Relaxed structures: Pmc21 ScAlN2(010) [wurtzite (10-10)] on P3221 SiO2(01-11)

4 cells of ScAlN2(010) on 2 of SiO2(01-11), with [001] along [2-1-10]; the film is strained by +3.0% and −1.2% in the plane and −0.8% along its normal. The learned potential PET-MAD placed the film on the substrate, for up to three pairs of terminations. DFT then relaxed up to 6 Å on each side of the interface, with the rest of the substrate held and the rest of the film rigid, and the same atoms of each slab alone.

The interface (32 Al, 64 N, 72 O, 32 Sc and 36 Si atoms), relaxed in r2SCAN+rVV10:
236
Lattice="4.874 0 0 0 13.6808 0 0 0 56" pbc="T T F"
O 3.545 5.478 7.246
O 1.108 12.318 7.246
O 1.809 3.472 8.045
O 4.245 10.313 8.045
Si 2.731 4.816 8.36
Si 0.294 11.656 8.36
O 4.761 1.616 8.51
O 2.324 8.456 8.51
Si 1.31 2.265 8.93
Si 3.747 9.106 8.93
O 2.303 0.99 9.059
O 1.646 5.864 9.149
O 4.74 7.83 9.059
O 4.083 12.705 9.149
Si 3.807 0.562 9.215
Si 1.37 7.403 9.215
O 3.58 4.306 9.718
O 1.143 11.146 9.718
O 1.1 2.708 10.491
O 3.537 9.549 10.491
O 4.152 0.84 11.161
Si 3.594 4.703 11.249
O 1.715 7.68 11.161
Si 1.157 11.543 11.249
O 4.586 5.973 11.533
O 2.149 12.813 11.533
Si 0.173 2.236 11.683
Si 2.61 9.077 11.683
O 2.179 5.136 11.884
O 4.616 11.976 11.884
O 4.017 3.386 12.112
Si 1.16 6.329 12.103
O 1.58 10.226 12.112
Si 3.597 13.17 12.103
O 1.107 1.922 12.938
O 3.544 8.762 12.938
O 1.107 6.646 13.679
O 3.544 13.487 13.679
Si 1.132 2.183 14.534
Si 3.569 9.024 14.534
O 4.112 5.115 14.682
O 1.675 11.955 14.682
O 2.092 3.444 14.854
O 4.529 10.285 14.854
Si 0.173 6.402 14.97
Si 2.61 13.242 14.97
O 4.529 2.519 15.085
O 2.092 9.36 15.085
O 1.675 0.849 15.257
O 4.112 7.689 15.257
Si 3.569 3.78 15.405
Si 1.132 10.621 15.405
O 1.107 6.158 16.26
O 3.544 12.998 16.26
O 3.544 4.042 17
O 1.107 10.882 17
Si 1.132 6.419 17.855
Si 3.569 13.259 17.855
O 1.675 2.51 18.004
O 4.112 9.351 18.004
O 4.529 0.84 18.176
O 2.092 7.68 18.176
Si 2.61 3.797 18.291
Si 0.173 10.638 18.291
O 4.529 6.755 18.406
O 2.092 13.595 18.406
O 1.675 5.085 18.578
O 4.112 11.925 18.578
Si 1.132 1.176 18.727
Si 3.569 8.016 18.727
O 3.544 3.553 19.582
O 1.107 10.393 19.582
O 1.107 1.437 20.322
O 3.544 8.277 20.322
O 3.945 0.131 21.132
Si 3.805 4.039 21.078
O 4.853 5.28 21.078
Si 1.162 10.797 21.153
O 2.11 12.079 21.266
Si 0.089 1.305 21.564
O 2.409 4.456 21.719
O 4.581 11.232 21.74
Si 2.841 8.281 21.78
O 4.338 2.757 21.891
O 1.876 6.994 21.938
Si 3.517 12.47 21.931
Si 1.263 5.513 22.04
O 1.866 9.567 21.956
O 4.052 8.238 22.91
O 0.688 0.839 22.982
O 0.745 5.161 23.504
O 3.284 12.861 23.468
Si 0.827 1.21 24.537
Si 4.139 8.201 24.536
O 1.905 2.386 24.599
O 3.416 4.293 24.774
Si 4.776 5.152 24.842
O 1.955 11.07 24.824
O 2.629 8.488 24.981
Si 2.741 12.498 24.961
O 4.538 6.759 25.168
O 1.496 13.595 25.254
O 4.404 1.825 25.412
O 0.238 9.253 25.376
Si 3.045 2.912 25.59
Si 1.865 9.718 25.68
O 4.004 12.312 25.895
O 0.646 4.629 26.13
N 2.666 2.983 27.281
N 2.216 9.844 27.355
Sc 0.211 13.247 27.416
Sc 0.334 3.081 27.533
Sc 0.326 6.334 27.462
Sc 4.681 9.911 27.497
N 2.331 6.405 27.693
N 2.211 13.297 27.841
Al 2.687 8.034 28.45
Al 2.824 1.231 28.454
N 4.697 1.329 28.514
Al 2.834 4.801 28.463
N 4.576 8.186 28.5
Al 2.662 11.687 28.514
N 4.687 4.693 28.638
N 4.551 11.537 28.614
N 2.234 1.364 30.232
N 2.227 4.698 30.234
N 2.164 8.159 30.222
Al 0.344 1.311 30.311
Al 0.284 8.16 30.31
N 2.159 11.525 30.291
Al 0.343 4.713 30.397
Al 0.284 11.553 30.373
N 4.815 6.443 31.235
N 4.816 13.292 31.236
Sc 2.674 3.02 31.312
N 4.842 3.008 31.26
Sc 2.635 6.437 31.274
Sc 2.631 9.836 31.309
N 4.792 9.835 31.255
Sc 2.63 13.291 31.268
Sc 0.205 3.014 33.368
N 2.381 3.016 33.414
Sc 0.205 6.434 33.368
N 2.381 6.436 33.414
Sc 0.205 9.854 33.368
N 2.381 9.856 33.414
Sc 0.205 13.275 33.368
N 2.381 13.277 33.414
Al 2.745 1.301 34.315
Al 2.745 4.721 34.315
Al 2.745 8.142 34.315
Al 2.745 11.562 34.315
N 4.627 1.303 34.422
N 4.627 4.723 34.422
N 4.627 8.143 34.422
N 4.627 11.564 34.422
N 2.19 1.305 36.097
N 2.19 4.725 36.097
N 2.19 8.145 36.097
N 2.19 11.565 36.097
Al 0.306 1.301 36.204
Al 0.306 4.721 36.204
Al 0.306 8.141 36.204
Al 0.306 11.562 36.204
N 4.819 3.018 37.106
N 4.819 6.438 37.106
N 4.819 9.858 37.106
N 4.819 13.278 37.106
Sc 2.641 3.015 37.151
Sc 2.641 6.435 37.151
Sc 2.641 9.855 37.151
Sc 2.641 13.275 37.151
Sc 0.205 3.014 39.237
Sc 0.205 6.434 39.237
Sc 0.205 9.854 39.237
Sc 0.205 13.275 39.237
N 2.381 3.016 39.283
N 2.381 6.436 39.283
N 2.381 9.856 39.283
N 2.381 13.277 39.283
Al 2.745 1.301 40.184
Al 2.745 4.721 40.184
Al 2.745 8.142 40.184
Al 2.745 11.562 40.184
N 4.627 1.303 40.29
N 4.627 4.723 40.29
N 4.627 8.143 40.29
N 4.627 11.564 40.29
N 2.19 1.305 41.966
N 2.19 4.725 41.966
N 2.19 8.145 41.966
N 2.19 11.565 41.966
Al 0.306 1.301 42.073
Al 0.306 4.721 42.073
Al 0.306 8.141 42.073
Al 0.306 11.562 42.073
Sc 2.641 3.015 43.02
N 4.819 3.018 42.974
Sc 2.641 6.435 43.02
N 4.819 6.438 42.974
Sc 2.641 9.855 43.02
N 4.819 9.858 42.974
Sc 2.641 13.275 43.02
N 4.819 13.278 42.974
Sc 0.2 3.017 45.1
N 2.382 3.017 45.144
Sc 0.2 6.438 45.1
N 2.382 6.437 45.144
Sc 0.2 9.858 45.1
N 2.382 9.858 45.144
Sc 0.2 13.278 45.1
N 2.382 13.278 45.144
Al 2.748 1.308 46.019
Al 2.748 4.728 46.019
Al 2.748 8.148 46.019
Al 2.748 11.568 46.019
N 4.626 1.307 46.126
N 4.626 4.727 46.126
N 4.626 8.147 46.126
N 4.626 11.568 46.126
N 2.183 1.306 47.816
N 2.183 4.726 47.816
N 2.183 8.146 47.816
N 2.183 11.566 47.816
Al 0.262 1.305 47.949
Al 0.262 4.725 47.949
Al 0.262 8.145 47.949
Al 0.262 11.565 47.949
Sc 2.685 3.016 48.774
N 4.741 3.014 48.754
Sc 2.685 6.436 48.774
N 4.741 6.434 48.754
Sc 2.685 9.856 48.774
N 4.741 9.855 48.754
Sc 2.685 13.277 48.774
N 4.741 13.275 48.754

The strained slab of Pmc21 ScAlN2(010) [wurtzite (10-10)] alone (32 Al, 64 N and 32 Sc atoms), relaxed in r2SCAN+rVV10:
128
Lattice="4.874 0 0 0 13.6808 0 0 0 34.56" pbc="T T F"
Sc 0.252 3.003 6.677
N 2.306 3.004 6.719
Sc 0.252 6.424 6.677
N 2.306 6.424 6.719
Sc 0.252 9.844 6.677
N 2.306 9.844 6.719
Sc 0.252 13.264 6.677
N 2.306 13.264 6.719
Al 2.714 1.293 7.522
Al 2.714 4.714 7.522
Al 2.714 8.134 7.522
Al 2.714 11.554 7.522
N 4.636 1.293 7.649
N 4.636 4.714 7.649
N 4.636 8.134 7.649
N 4.636 11.554 7.649
N 2.204 1.293 9.343
N 2.204 4.714 9.343
N 2.204 8.134 9.343
N 2.204 11.554 9.343
Al 0.326 1.293 9.451
Al 0.326 4.714 9.451
Al 0.326 8.134 9.451
Al 0.326 11.554 9.451
N 4.825 3.003 10.328
N 4.825 6.424 10.328
N 4.825 9.844 10.328
N 4.825 13.264 10.328
Sc 2.649 3.004 10.374
Sc 2.649 6.424 10.374
Sc 2.649 9.844 10.374
Sc 2.649 13.264 10.374
Sc 0.214 3.002 12.455
N 2.39 3.004 12.501
Sc 0.214 6.422 12.455
N 2.39 6.424 12.501
Sc 0.214 9.842 12.455
N 2.39 9.844 12.501
Sc 0.214 13.262 12.455
N 2.39 13.264 12.501
Al 2.753 1.289 13.401
Al 2.753 4.709 13.401
Al 2.753 8.129 13.401
Al 2.753 11.55 13.401
N 4.636 1.291 13.508
N 4.636 4.711 13.508
N 4.636 8.131 13.508
N 4.636 11.551 13.508
N 2.199 1.292 15.184
N 2.199 4.713 15.184
N 2.199 8.133 15.184
N 2.199 11.553 15.184
Al 0.315 1.289 15.291
Al 0.315 4.709 15.291
Al 0.315 8.129 15.291
Al 0.315 11.549 15.291
Sc 2.649 3.002 16.238
N 4.828 3.006 16.192
Sc 2.649 6.423 16.238
N 4.828 6.426 16.192
Sc 2.649 9.843 16.238
N 4.828 9.846 16.192
Sc 2.649 13.263 16.238
N 4.828 13.266 16.192
Sc 0.214 3.002 18.323
Sc 0.214 6.422 18.323
Sc 0.214 9.842 18.323
Sc 0.214 13.262 18.323
N 2.39 3.004 18.369
N 2.39 6.424 18.369
N 2.39 9.844 18.369
N 2.39 13.264 18.369
Al 2.753 1.289 19.27
Al 2.753 4.709 19.27
Al 2.753 8.129 19.27
Al 2.753 11.55 19.27
N 4.636 1.291 19.376
N 4.636 4.711 19.376
N 4.636 8.131 19.376
N 4.636 11.551 19.376
N 2.199 1.292 21.052
N 2.199 4.713 21.052
N 2.199 8.133 21.052
N 2.199 11.553 21.052
Al 0.315 1.289 21.159
Al 0.315 4.709 21.159
Al 0.315 8.129 21.159
Al 0.315 11.549 21.159
Sc 2.649 3.002 22.106
N 4.828 3.006 22.061
Sc 2.649 6.423 22.106
N 4.828 6.426 22.061
Sc 2.649 9.843 22.106
N 4.828 9.846 22.061
Sc 2.649 13.263 22.106
N 4.828 13.266 22.061
Sc 0.209 3.005 24.186
N 2.391 3.005 24.231
Sc 0.209 6.425 24.186
N 2.391 6.425 24.231
Sc 0.209 9.846 24.186
N 2.391 9.845 24.231
Sc 0.209 13.266 24.186
N 2.391 13.266 24.231
Al 2.756 1.295 25.105
Al 2.756 4.715 25.105
Al 2.756 8.136 25.105
Al 2.756 11.556 25.105
N 4.634 1.295 25.212
N 4.634 4.715 25.212
N 4.634 8.135 25.212
N 4.634 11.555 25.212
N 2.191 1.293 26.902
N 2.191 4.713 26.902
N 2.191 8.134 26.902
N 2.191 11.554 26.902
Al 0.271 1.293 27.035
Al 0.271 4.713 27.035
Al 0.271 8.133 27.035
Al 0.271 11.553 27.035
N 4.75 3.002 27.84
N 4.75 6.422 27.84
N 4.75 9.842 27.84
N 4.75 13.263 27.84
Sc 2.693 3.004 27.86
Sc 2.693 6.424 27.86
Sc 2.693 9.844 27.86
Sc 2.693 13.264 27.86
